Relaxed point defects in Bi4Si3O12 (I-43d)

Each is one defect in a periodic cell, named by the atoms that it adds and removes. Nearby atoms may have rearranged, and its site needn't be the most stable one. Unless it was free, the lattice is the bulk crystal's, which may come from another functional.

One interstitial Al atom (AlBi16O48Si12, charge +2, atomic moments summing to 0.7 μB), loosely relaxed in r2SCAN:
77
Lattice="0 0 -10.3117 0 10.3117 0 10.3117 0 0" pbc="T T T"
Si 7.683 1.247 -10.2
O 1.229 7.114 -9.94
O 9.023 8.219 -9.899
O 1.339 2.925 -9.771
Bi 0.853 0.789 -9.461
O 8.825 2.113 -9.423
Bi 9.486 4.253 -9.422
O 6.841 0.403 -9.087
O 3.137 4.726 -9.106
O 2.958 0.521 -9.017
O 7.335 4.513 -9.012
Si 10.298 7.674 -9.034
Bi 3.368 6.855 -8.638
Bi 6.787 8.464 -8.633
O 5.568 6.39 -8.418
O 4.712 9.004 -8.296
O 9.752 6.402 -8.159
O 0.574 8.919 -8.152
Si 6.431 5.142 -7.809
Si 3.81 10.249 -7.762
O 0.667 1.335 -7.339
Bi 6.666 1.892 -7.309
O 9.748 3.794 -7.336
O 5.473 3.898 -7.307
O 4.688 1.19 -7.165
Bi 3.297 3.444 -6.924
Si 0.019 2.544 -6.456
O 7.315 5.659 -6.545
O 2.921 9.685 -6.519
O 3.181 5.547 -6.418
O 7.336 10.207 -6.176
Bi 9.457 5.938 -6.037
Bi 0.813 9.428 -6.033
O 8.91 8.07 -5.91
O 1.322 7.311 -5.797
O 9.107 1.975 -5.566
O 1.24 3.182 -5.569
Si 2.564 6.444 -5.194
Si 7.717 8.897 -5.222
O 6.398 1.996 -4.869
Al 7.886 1.039 -4.811
O 3.97 3.209 -4.815
O 6.396 8.078 -4.822
O 3.785 7.326 -4.573
Bi 5.974 5.979 -4.361
Bi 4.249 9.445 -4.357
O 1.981 5.547 -3.964
Si 5.179 2.578 -3.913
O 8.243 9.832 -3.944
O 8.131 5.919 -3.846
O 2.146 9.68 -3.827
Bi 1.843 3.455 -3.48
O 9.972 4.076 -3.251
O 0.448 1.255 -3.149
O 4.58 1.345 -3.038
O 5.8 3.789 -3.021
Si 9.024 5.284 -2.645
Si 1.309 10.3 -2.574
Bi 8.949 2.203 -2.401
O 5.782 6.515 -2.233
O 4.547 8.951 -2.217
O 9.895 6.464 -1.953
O 0.395 9.104 -1.942
Bi 1.754 6.882 -1.738
Bi 8.625 8.544 -1.702
O 8.129 4.524 -1.499
O 2.228 0.56 -1.356
O 1.97 4.746 -1.267
Si 5.132 7.712 -1.332
O 8.44 0.325 -0.998
Bi 4.315 0.825 -0.916
Bi 5.991 4.306 -0.917
O 6.63 2.194 -0.704
O 3.826 2.97 -0.643
O 3.91 7.076 -0.451
O 6.337 8.311 -0.392
Si 2.568 3.837 -0.046

One interstitial Co atom (Bi16CoO48Si12, charge +3, atomic moments summing to 3.8 μB), loosely relaxed in r2SCAN:
77
Lattice="0 0 -10.3117 0 10.3117 0 10.3117 0 0" pbc="T T T"
O 8.905 8.106 -9.977
O 9.102 2.256 -9.922
O 1.222 7.355 -9.839
Bi 0.961 0.933 -9.72
O 1.415 2.993 -9.652
Bi 9.466 4.372 -9.493
O 3.207 4.782 -9.087
O 7.642 0.317 -8.995
Si 10.165 7.718 -9.031
O 2.954 0.674 -8.923
O 7.347 4.49 -8.93
Bi 6.732 8.332 -8.658
Bi 3.342 6.882 -8.607
O 5.559 6.36 -8.415
O 4.739 9.125 -8.392
O 9.727 6.471 -8.098
O 0.057 9.058 -8.049
Si 3.85 0.012 -7.732
Co 9.003 0.001 -7.723
Si 6.473 5.17 -7.734
O 0.059 1.272 -7.425
O 9.699 3.851 -7.365
O 4.748 1.204 -7.073
O 5.56 3.979 -7.052
Bi 3.345 3.455 -6.863
Bi 6.737 2.007 -6.809
O 7.351 5.85 -6.542
O 2.954 9.664 -6.537
O 7.63 10.015 -6.466
Si 10.162 2.608 -6.439
O 3.197 5.554 -6.383
Bi 9.468 5.961 -5.972
O 1.412 7.345 -5.8
Bi 0.966 9.406 -5.735
O 1.219 2.981 -5.636
O 9.097 8.079 -5.557
O 8.911 2.202 -5.488
Si 2.611 6.436 -5.143
Si 7.852 9.029 -5.131
O 6.285 1.927 -4.75
O 3.889 3.231 -4.748
O 6.489 8.227 -4.739
O 3.817 7.337 -4.517
Bi 6.019 6.049 -4.299
Bi 4.361 9.453 -4.294
O 1.931 5.552 -3.955
O 8.332 9.953 -3.893
Si 5.092 2.6 -3.846
O 8.127 5.811 -3.794
O 2.145 9.653 -3.774
Bi 1.691 3.436 -3.459
Bi 8.554 1.771 -3.371
O 0.357 1.21 -3.243
O 9.893 3.944 -3.223
O 4.492 1.365 -2.962
O 5.777 3.787 -2.965
Si 1.23 0.008 -2.575
Si 9.011 5.163 -2.578
O 5.787 6.551 -2.185
O 4.489 8.967 -2.195
O 9.897 6.379 -1.933
O 0.357 9.115 -1.913
Bi 8.553 8.556 -1.78
Bi 1.692 6.891 -1.701
O 2.145 0.677 -1.379
O 8.125 4.517 -1.362
O 8.333 0.373 -1.259
Si 5.093 7.737 -1.309
O 1.933 4.775 -1.202
Bi 4.357 0.876 -0.862
Bi 6.019 4.279 -0.849
O 3.817 2.991 -0.634
O 6.49 2.101 -0.409
O 3.89 7.103 -0.408
O 6.28 8.422 -0.404
Si 7.856 1.3 -0.021
Si 2.613 3.896 -0.01

One interstitial Co atom (Bi16CoO48Si12, charge +1, atomic moments summing to 2 μB), loosely relaxed in r2SCAN:
77
Lattice="0 0 -10.3117 0 10.3117 0 10.3117 0 0" pbc="T T T"
Si 2.596 3.877 -10.306
O 9.009 8.201 -9.975
O 9.031 2.23 -9.854
O 1.238 7.208 -9.867
Bi 0.886 0.884 -9.581
O 1.386 2.992 -9.649
Bi 9.467 4.342 -9.492
O 3.219 4.769 -9.089
O 7.412 0.341 -9.018
Si 10.25 7.734 -9.024
O 2.97 0.634 -8.946
O 7.347 4.504 -8.946
Bi 3.431 6.883 -8.591
Bi 6.871 8.498 -8.645
O 5.566 6.358 -8.38
O 4.773 9.108 -8.392
O 9.689 6.506 -8.11
O 0.357 9.038 -8.115
Si 6.458 5.15 -7.738
Si 3.861 10.295 -7.744
Co 9.052 0.138 -7.601
O 0.379 1.312 -7.368
O 9.713 3.835 -7.369
O 4.738 1.197 -7.085
O 5.555 3.931 -7.107
Bi 3.388 3.438 -6.878
Bi 6.781 1.867 -6.837
O 7.338 5.774 -6.515
O 2.966 9.641 -6.549
O 7.376 9.939 -6.465
Si 10.258 2.611 -6.447
O 3.239 5.535 -6.372
Bi 9.464 5.957 -5.997
Bi 0.876 9.376 -5.915
O 1.381 7.282 -5.837
O 1.241 3.124 -5.596
O 9.025 8.068 -5.613
O 9.007 2.129 -5.518
Si 2.598 6.42 -5.16
Si 7.784 9.024 -5.155
O 3.919 3.197 -4.76
O 6.328 1.913 -4.742
O 6.483 8.177 -4.644
O 3.794 7.339 -4.539
Bi 6.015 6.037 -4.301
Bi 4.299 9.458 -4.31
Si 5.121 2.572 -3.852
O 1.955 5.544 -3.945
O 8.333 9.941 -3.926
O 8.126 5.782 -3.792
O 2.161 9.671 -3.795
Bi 8.578 1.741 -3.402
Bi 1.71 3.434 -3.447
O 0.378 1.216 -3.222
O 9.91 3.935 -3.204
O 4.499 1.353 -2.965
O 5.781 3.771 -2.965
Si 9.018 5.152 -2.576
Si 1.261 10.309 -2.586
O 5.783 6.528 -2.182
O 4.501 8.949 -2.201
O 9.906 6.368 -1.943
O 0.377 9.094 -1.949
Bi 8.571 8.57 -1.77
Bi 1.705 6.883 -1.692
O 2.157 0.638 -1.373
O 8.127 4.515 -1.361
O 8.335 0.38 -1.257
Si 5.134 7.74 -1.304
O 1.953 4.76 -1.207
Bi 4.306 0.841 -0.854
Bi 6.014 4.264 -0.845
O 3.801 2.968 -0.618
O 6.48 2.119 -0.493
O 3.926 7.117 -0.399
O 6.346 8.41 -0.431
Si 7.794 1.273 -0.007

One interstitial Co atom (Bi16CoO48Si12, charge -1, atomic moments summing to 1.7 μB), loosely relaxed in r2SCAN:
77
Lattice="0 0 -10.3117 0 10.3117 0 10.3117 0 0" pbc="T T T"
Si 7.669 1.275 -10.289
O 9.007 8.139 -9.984
O 1.164 7.03 -9.871
Bi 0.918 0.068 -9.839
O 8.833 2.187 -9.669
O 1.401 3.076 -9.665
Bi 9.522 4.174 -9.457
O 7.02 0.386 -9.086
O 3.321 4.808 -9.131
O 7.342 4.585 -8.974
Si 10.198 7.578 -9.013
O 3.752 1.18 -8.854
Bi 3.454 6.931 -8.577
Bi 6.9 8.579 -8.602
Co 1.904 1.627 -8.307
O 5.561 6.405 -8.31
O 4.798 9.089 -8.289
O 9.618 6.385 -8.094
O 0.331 8.842 -8.083
Si 4.054 0.095 -7.663
Si 6.463 5.16 -7.742
O 9.677 3.766 -7.32
O 5.575 3.905 -7.159
O 0.503 1.309 -7.101
Bi 3.482 3.479 -6.851
Bi 6.96 1.722 -6.813
O 2.88 9.75 -6.729
O 4.925 0.976 -6.596
O 7.325 5.742 -6.477
O 3.204 5.567 -6.39
O 7.342 9.911 -6.408
Si 10.281 2.623 -6.327
Bi 9.451 5.951 -5.968
Bi 0.831 9.455 -6.033
O 1.356 7.303 -5.802
O 9.001 8.057 -5.607
O 1.191 3.328 -5.5
O 9.012 2.121 -5.436
Si 2.587 6.462 -5.16
Si 7.781 9.017 -5.124
O 6.491 2.114 -4.704
O 3.986 3.301 -4.736
O 3.812 7.372 -4.595
O 6.509 8.16 -4.559
Bi 5.991 6.023 -4.291
Bi 4.327 9.514 -4.333
Si 5.195 2.636 -3.856
O 2.014 5.594 -3.896
O 2.188 9.76 -3.92
O 8.306 9.964 -3.901
O 8.107 5.749 -3.791
Bi 8.55 1.781 -3.35
Bi 1.739 3.473 -3.389
O 0.38 1.268 -3.316
O 9.934 3.957 -3.139
O 4.591 1.367 -3.044
O 5.768 3.852 -2.927
Si 1.271 0.047 -2.712
Si 9.013 5.174 -2.559
O 5.774 6.537 -2.17
O 4.526 8.952 -2.238
O 0.356 9.123 -2.139
O 9.905 6.419 -2.003
Bi 8.538 8.589 -1.781
Bi 1.705 6.915 -1.704
O 2.171 0.675 -1.505
O 8.122 4.551 -1.352
Si 5.136 7.77 -1.306
O 8.242 0.362 -1.209
O 1.968 4.821 -1.231
Bi 4.322 0.943 -0.833
Bi 6.02 4.339 -0.8
O 3.776 3.044 -0.74
O 6.439 2.175 -0.615
O 3.918 7.17 -0.398
O 6.348 8.386 -0.407
Si 2.604 3.931 -0.005

One interstitial Co atom (Bi16CoO48Si12, charge -3), loosely relaxed in r2SCAN:
77
Lattice="0 0 -10.3117 0 10.3117 0 10.3117 0 0" pbc="T T T"
Si 2.525 3.851 -10.281
Bi 0.431 0.33 -9.953
O 8.991 2.125 -10.009
O 1.206 7.353 -10.023
O 8.795 7.634 -9.832
O 1.379 3.052 -9.446
Bi 9.57 4.226 -9.424
O 3.351 4.731 -9.166
Si 10.215 7.564 -9.056
O 7.306 0.385 -9.033
O 7.392 4.664 -8.987
O 3.631 1.265 -8.91
Bi 3.453 6.819 -8.565
Bi 6.799 8.597 -8.598
O 4.733 9.311 -8.619
O 5.558 6.387 -8.262
O 0.136 8.99 -8.297
Co 1.913 1.311 -8.157
O 10.145 6.299 -8.044
Si 3.917 0.113 -7.671
Si 6.536 5.18 -7.697
O 0.202 1.398 -7.31
O 9.537 3.831 -7.295
O 5.706 3.91 -7.091
Bi 6.928 1.745 -6.774
Bi 3.497 3.293 -6.844
O 4.816 1.154 -6.699
O 7.432 5.859 -6.523
O 3.434 9.268 -6.508
Si 10.174 2.657 -6.37
O 3.242 5.595 -6.396
Bi 1.228 9.769 -6.39
O 7.12 9.926 -6.308
Bi 9.613 6.129 -5.916
O 1.386 7.368 -5.796
O 8.982 8.154 -5.776
O 1.161 3.209 -5.546
O 8.969 2.149 -5.414
Si 2.6 6.483 -5.185
Si 7.803 9.043 -5.12
O 6.44 2.109 -4.674
O 3.933 3.221 -4.669
O 6.586 8.123 -4.507
O 3.782 7.344 -4.442
Bi 6.053 6.035 -4.295
Bi 4.434 9.49 -4.347
O 1.953 5.55 -3.974
O 2.374 10.214 -4.035
O 8.375 9.988 -3.93
Si 5.169 2.623 -3.78
O 8.142 5.746 -3.788
Bi 1.705 3.446 -3.407
Bi 8.506 1.754 -3.321
O 9.913 3.944 -3.129
O 0.354 1.231 -2.987
O 4.65 1.355 -2.934
O 5.762 3.842 -2.871
Si 1.371 10.276 -2.762
O 0.621 8.846 -2.597
Si 9.02 5.178 -2.539
O 5.807 6.533 -2.181
O 4.46 8.907 -2.183
O 9.944 6.379 -1.965
Bi 1.747 6.878 -1.804
Bi 8.773 8.758 -1.543
O 7.681 0.517 -1.39
O 2.136 0.295 -1.323
O 8.095 4.553 -1.347
Si 5.155 7.751 -1.29
O 1.781 4.741 -1.129
Bi 4.287 0.881 -0.768
O 3.591 2.957 -0.825
Bi 5.999 4.454 -0.763
O 3.995 7.037 -0.384
O 6.353 8.38 -0.39
O 6.299 2.349 -0.185
Si 7.572 1.348 -0.003

One interstitial Co atom (Bi16CoO48Si12, charge -2, atomic moments summing to 2.8 μB), loosely relaxed in r2SCAN:
77
Lattice="0 0 -10.3117 0 10.3117 0 10.3117 0 0" pbc="T T T"
Si 7.723 1.315 -10.271
Si 2.607 3.971 -10.305
Bi 1.44 9.745 -10.125
O 8.974 8.101 -9.957
O 0.983 6.606 -9.749
O 8.875 2.221 -9.624
O 1.346 3.194 -9.64
Bi 9.48 4.24 -9.436
O 7.076 0.411 -9.075
O 3.36 4.794 -9.105
Si 10.133 7.476 -8.981
O 7.282 4.566 -8.924
Co 1.715 1.533 -8.733
O 3.673 1.332 -8.61
Bi 3.462 6.958 -8.579
Bi 6.919 8.605 -8.608
O 4.828 9.154 -8.304
O 5.56 6.439 -8.209
O 0.54 8.664 -8.143
O 9.357 6.457 -7.998
Si 6.428 5.154 -7.677
Si 4.069 0.108 -7.598
O 9.724 3.816 -7.306
O 0.65 1.392 -7.14
O 5.524 3.906 -7.114
Bi 6.956 1.734 -6.808
Bi 3.434 3.496 -6.828
O 2.872 9.717 -6.758
O 4.967 0.905 -6.489
O 3.199 5.594 -6.382
O 7.299 5.656 -6.383
O 7.411 9.932 -6.427
Si 0.014 2.645 -6.341
Bi 0.821 9.46 -6.11
Bi 9.433 5.959 -5.897
O 1.34 7.324 -5.775
O 9.038 2.103 -5.491
O 1.19 3.374 -5.475
O 8.994 8.065 -5.539
Si 2.581 6.488 -5.15
Si 7.771 9.04 -5.117
O 6.516 2.187 -4.701
O 3.96 3.238 -4.71
O 3.816 7.403 -4.616
O 6.486 8.171 -4.602
Bi 5.971 6.033 -4.279
Bi 4.354 9.532 -4.315
O 2.188 9.867 -4.135
O 2.035 5.618 -3.892
O 8.2 10.016 -3.881
Si 5.197 2.628 -3.833
O 8.088 5.762 -3.767
O 0.374 1.352 -3.418
Bi 8.554 1.825 -3.374
Bi 1.748 3.543 -3.35
O 9.928 4.011 -3.096
O 4.681 1.327 -3.007
Si 1.244 0.083 -2.915
O 5.721 3.863 -2.9
Si 8.991 5.217 -2.519
O 0.301 9.128 -2.525
O 5.854 6.59 -2.171
O 4.436 8.917 -2.205
O 9.858 6.473 -1.961
Bi 8.59 8.654 -1.776
O 2.206 0.638 -1.733
Bi 1.663 7.003 -1.528
O 8.09 4.575 -1.326
Si 5.139 7.762 -1.293
O 8.322 0.433 -1.2
O 2.038 4.842 -1.25
Bi 4.242 0.847 -0.791
Bi 5.99 4.316 -0.766
O 3.72 2.982 -0.684
O 6.473 2.195 -0.577
O 3.996 7.014 -0.395
O 6.299 8.469 -0.397

One interstitial Co atom (Bi16CoO48Si12, atomic moments summing to 1.1 μB), loosely relaxed in r2SCAN:
77
Lattice="0 0 -10.3117 0 10.3117 0 10.3117 0 0" pbc="T T T"
Si 2.573 3.854 -10.307
O 8.997 2.25 -9.891
O 1.216 7.052 -9.923
O 9.092 8.289 -9.946
O 1.35 2.985 -9.652
Bi 0.839 0.847 -9.543
Bi 9.46 4.35 -9.503
O 7.34 0.357 -9.056
O 3.205 4.768 -9.114
O 7.335 4.542 -8.958
Si 0.005 7.708 -9.039
O 2.928 0.638 -8.92
Bi 3.408 6.88 -8.608
Bi 6.85 8.541 -8.61
O 5.561 6.427 -8.433
O 4.743 9.113 -8.4
O 0.659 8.927 -8.166
O 9.689 6.523 -8.114
Si 6.442 5.222 -7.768
Si 3.872 0.018 -7.731
Co 8.879 0.446 -7.575
O 9.707 3.849 -7.372
O 0.308 1.313 -7.322
O 4.8 1.23 -7.171
O 5.5 4.075 -7.122
Bi 3.46 3.405 -6.908
Bi 6.945 1.91 -6.765
O 7.336 5.855 -6.555
O 2.991 9.711 -6.5
O 7.281 9.862 -6.458
Si 10.243 2.647 -6.415
O 3.194 5.53 -6.398
Bi 9.466 5.967 -6.008
Bi 0.822 9.384 -6.003
O 1.347 7.276 -5.795
O 1.256 3.131 -5.604
O 9.032 8.07 -5.645
O 9.019 2.281 -5.405
Si 2.587 6.413 -5.174
Si 7.785 9.009 -5.155
O 3.978 3.141 -4.79
O 6.376 1.765 -4.599
O 3.796 7.335 -4.57
O 6.523 8.148 -4.57
Bi 6.012 6.031 -4.314
Bi 4.277 9.47 -4.323
O 8.385 9.934 -3.952
O 1.985 5.519 -3.944
Si 5.142 2.515 -3.829
O 8.129 5.723 -3.818
O 2.171 9.664 -3.779
Bi 1.73 3.395 -3.461
Bi 8.561 1.724 -3.343
O 0.391 1.206 -3.194
O 9.943 3.916 -3.141
O 5.765 3.754 -2.965
O 4.419 1.359 -2.93
Si 9.02 5.136 -2.581
Si 1.268 10.288 -2.576
O 5.768 6.506 -2.19
O 4.519 8.947 -2.2
O 9.9 6.37 -1.972
O 0.384 9.066 -1.954
Bi 1.72 6.841 -1.734
Bi 8.586 8.55 -1.739
O 8.109 4.54 -1.362
O 8.341 0.36 -1.25
O 2.142 0.59 -1.331
Si 5.143 7.733 -1.309
O 1.967 4.718 -1.243
Bi 5.992 4.261 -0.86
Bi 4.278 0.812 -0.828
O 6.475 2.117 -0.566
O 3.787 2.936 -0.585
O 3.917 7.122 -0.416
O 6.365 8.372 -0.43
Si 7.768 1.276 -0.028

One interstitial Co atom (Bi16CoO48Si12, charge +2, atomic moments summing to 2.9 μB), relaxed in r2SCAN:
77
Lattice="0 0 -10.3117 0 10.3117 0 10.3117 0 0" pbc="T T T"
O 8.95 8.163 -9.965
O 9.062 2.243 -9.887
O 1.227 7.29 -9.845
Bi 0.934 0.934 -9.646
O 1.405 3.005 -9.641
Bi 9.457 4.363 -9.484
O 3.216 4.784 -9.089
O 7.517 0.34 -9.006
Si 10.2 7.727 -9.015
O 2.962 0.677 -8.924
O 7.336 4.511 -8.941
Bi 6.768 8.405 -8.657
Bi 3.373 6.884 -8.596
O 5.556 6.373 -8.391
O 4.742 9.127 -8.399
O 9.697 6.478 -8.106
O 0.181 9.047 -8.061
Si 3.853 0.01 -7.732
Co 9.006 0.009 -7.733
Si 6.457 5.166 -7.733
O 0.182 1.284 -7.405
O 9.686 3.849 -7.359
O 4.746 1.2 -7.065
O 5.557 3.96 -7.074
Bi 3.377 3.451 -6.871
Bi 6.772 1.925 -6.806
Si 10.197 2.603 -6.45
O 7.339 5.823 -6.528
O 2.961 9.655 -6.541
O 7.516 9.993 -6.458
O 3.212 5.551 -6.38
Bi 9.458 5.968 -5.982
O 1.402 7.328 -5.819
Bi 0.933 9.399 -5.818
O 1.225 3.044 -5.623
O 9.062 8.089 -5.583
O 8.95 2.164 -5.499
Si 2.603 6.435 -5.151
Si 7.817 9.04 -5.138
O 3.9 3.219 -4.754
O 6.302 1.915 -4.736
O 6.479 8.213 -4.695
O 3.805 7.342 -4.524
Bi 6.016 6.052 -4.303
Bi 4.328 9.46 -4.294
O 1.935 5.553 -3.955
O 8.33 9.948 -3.893
Si 5.102 2.592 -3.847
O 8.124 5.81 -3.79
O 2.147 9.668 -3.787
Bi 1.692 3.436 -3.464
Bi 8.56 1.761 -3.379
O 0.365 1.218 -3.228
O 9.896 3.949 -3.221
O 4.485 1.367 -2.961
O 5.774 3.787 -2.967
Si 1.245 0.009 -2.577
Si 9.011 5.165 -2.577
O 5.778 6.549 -2.186
O 4.487 8.966 -2.194
O 9.899 6.377 -1.932
O 0.366 9.11 -1.927
Bi 8.561 8.569 -1.773
Bi 1.693 6.892 -1.692
O 2.148 0.662 -1.369
O 8.122 4.521 -1.365
O 8.33 0.381 -1.26
Si 5.102 7.742 -1.307
O 1.938 4.775 -1.202
Bi 4.329 0.869 -0.862
Bi 6.016 4.28 -0.85
O 3.806 2.987 -0.626
O 6.479 2.118 -0.461
O 3.9 7.115 -0.401
O 6.3 8.421 -0.415
Si 7.817 1.29 -0.015
Si 2.605 3.897 -0.003

One interstitial Co atom (Bi16CoO48Si12, charge +4, atomic moments summing to 2.9 μB), relaxed in r2SCAN:
77
Lattice="0 0 -10.3117 0 10.3117 0 10.3117 0 0" pbc="T T T"
O 9.108 2.259 -9.953
O 8.913 8.117 -9.978
O 1.225 7.347 -9.833
Bi 0.967 0.934 -9.724
O 1.409 2.999 -9.661
Bi 9.464 4.367 -9.491
O 3.203 4.781 -9.081
O 7.648 0.329 -8.993
Si 10.168 7.719 -9.028
O 2.958 0.683 -8.925
O 7.341 4.498 -8.935
Bi 6.732 8.332 -8.657
Bi 3.348 6.883 -8.597
O 5.557 6.365 -8.408
O 4.746 9.135 -8.41
O 9.717 6.469 -8.101
O 0.059 9.056 -8.044
Si 3.851 0.012 -7.736
Co 9.007 0.001 -7.726
Si 6.466 5.168 -7.733
O 0.058 1.273 -7.426
O 9.691 3.852 -7.365
O 4.74 1.206 -7.061
O 5.555 3.97 -7.061
Bi 3.35 3.453 -6.866
Bi 6.731 2.002 -6.807
O 7.341 5.838 -6.532
O 2.963 9.644 -6.547
O 7.637 10.008 -6.465
Si 10.162 2.608 -6.441
O 3.205 5.553 -6.384
Bi 9.462 5.966 -5.97
O 1.412 7.338 -5.801
Bi 0.977 9.402 -5.74
O 1.22 2.989 -5.639
O 8.912 2.205 -5.485
O 9.103 8.078 -5.538
Si 2.612 6.434 -5.143
Si 7.848 9.022 -5.131
O 6.297 1.941 -4.743
O 3.882 3.224 -4.743
O 6.483 8.215 -4.75
O 3.823 7.33 -4.514
Bi 6.011 6.046 -4.304
Bi 4.365 9.453 -4.293
O 1.93 5.551 -3.953
O 8.303 9.947 -3.877
Si 5.093 2.599 -3.842
O 8.122 5.787 -3.806
O 2.154 9.652 -3.777
Bi 1.695 3.439 -3.467
Bi 8.56 1.766 -3.376
O 0.364 1.21 -3.243
O 9.889 3.931 -3.192
O 4.5 1.36 -2.96
O 5.773 3.795 -2.963
Si 1.243 0.008 -2.578
Si 9.005 5.165 -2.577
O 5.77 6.535 -2.187
O 4.5 8.971 -2.194
O 9.891 6.398 -1.963
O 0.363 9.114 -1.917
Bi 8.557 8.56 -1.773
Bi 1.696 6.896 -1.687
O 2.151 0.677 -1.378
O 8.302 0.375 -1.27
O 8.122 4.545 -1.346
Si 5.093 7.733 -1.311
O 1.94 4.779 -1.208
Bi 4.36 0.877 -0.857
Bi 6.011 4.286 -0.846
O 3.822 2.998 -0.634
O 6.481 2.112 -0.398
O 3.88 7.114 -0.41
O 6.299 8.393 -0.412
Si 7.849 1.309 -0.021
Si 2.613 3.898 -0.01
